Relaxed crystal structures

Ra2Pd2Cd (Immm), relaxed in r2SCAN:
{"group": "Immm", "cell": {"a": 4.779, "b": 6.237, "c": 10.088}, "sites": [["Ra", "4i", 0, 0, 0.3066], ["Pd", "4g", 0, 0.241, 0], ["Cd", "2b", 0, 0.5, 0.5]]}

Rb2Au2Cd (Immm), relaxed in r2SCAN:
{"group": "Immm", "cell": {"a": 4.932, "b": 5.674, "c": 11.106}, "sites": [["Rb", "4i", 0, 0, 0.2999], ["Au", "4g", 0, 0.2542, 0], ["Cd", "2b", 0, 0.5, 0.5]]}

Cs2Au2Cd (Immm), relaxed in r2SCAN:
{"group": "Immm", "cell": {"a": 5.048, "b": 5.711, "c": 11.791}, "sites": [["Cs", "4i", 0, 0, 0.3026], ["Au", "4g", 0, 0.2511, 0], ["Cd", "2b", 0, 0.5, 0.5]]}

CsLiAu2Cd (I-4m2), relaxed in r2SCAN:
{"group": "I-4m2", "cell": {"a": 4.743, "c": 11.85}, "sites": [["Cs", "2a", 0, 0, 0], ["Li", "2c", 0, 0.5, 0.25], ["Cd", "2d", 0, 0.5, 0.75], ["Au", "4e", 0, 0, 0.3802]]}

Cs2Ag2Cd (Immm), relaxed in r2SCAN:
{"group": "Immm", "cell": {"a": 5.164, "b": 5.753, "c": 12.247}, "sites": [["Cs", "4i", 0, 0, 0.3045], ["Ag", "4g", 0, 0.2474, 0], ["Cd", "2b", 0, 0.5, 0.5]]}

Cs2Ag2Cd (R-3m), relaxed in r2SCAN:
{"group": "R-3m", "cell": {"a": 4.904, "c": 34.546}, "sites": [["Cs", "6c", 0, 0, 0.2432], ["Ag", "6c", 0, 0, 0.3429], ["Cd", "3a", 0, 0, 0]]}

K2Ag2Cd (R-3m), relaxed in r2SCAN:
{"group": "R-3m", "cell": {"a": 4.815, "c": 29.95}, "sites": [["K", "6c", 0, 0, 0.2387], ["Ag", "6c", 0, 0, 0.3463], ["Cd", "3a", 0, 0, 0]]}

CsRbAu2Cd (Imm2), relaxed in r2SCAN:
{"group": "Imm2", "cell": {"a": 4.973, "b": 5.666, "c": 11.562}, "sites": [["Rb", "2a", 0, 0, 0.293], ["Cs", "2a", 0, 0, 0.6897], ["Au", "4d", 0, 0.2532, -0.0103], ["Cd", "2b", 0, 0.5, 0.4821]]}

CsRbAu2Cd (Imm2), relaxed in PBE:
{"group": "Imm2", "cell": {"a": 5.049, "b": 5.787, "c": 11.64}, "sites": [["Rb", "2a", 0, 0, 0.293], ["Cs", "2a", 0, 0, 0.6867], ["Au", "4d", 0, 0.2538, -0.0124], ["Cd", "2b", 0, 0.5, 0.4811]]}

Cs2PtHgCd (Immm), relaxed in r2SCAN:
{"group": "Immm", "cell": {"a": 5.403, "b": 5.493, "c": 11.579}, "sites": [["Cs", "4i", 0, 0, 0.2851], ["Pt", "2a", 0, 0, 0], ["Hg", "2d", 0.5, 0, 0.5], ["Cd", "2b", 0, 0.5, 0.5]]}

Rb2Au2Cd (C2/c), relaxed in r2SCAN:
{"group": "C2/c", "cell": {"a": 11.463, "b": 6.898, "c": 8.266, "beta": 101.25}, "sites": [["Rb", "8f", 0.3547, 0.1394, 0.3725], ["Au", "8f", 0.1428, 0.1551, 0.012], ["Cd", "4e", 0, 0.0719, 0.25]]}

Rb2Au2Cd (P4/mbm), relaxed in r2SCAN:
{"group": "P4/mbm", "cell": {"a": 7.664, "c": 5.261}, "sites": [["Rb", "4h", 0.1709, 0.6709, 0.5], ["Au", "4g", 0.3683, 0.8683, 0], ["Cd", "2a", 0, 0, 0]]}
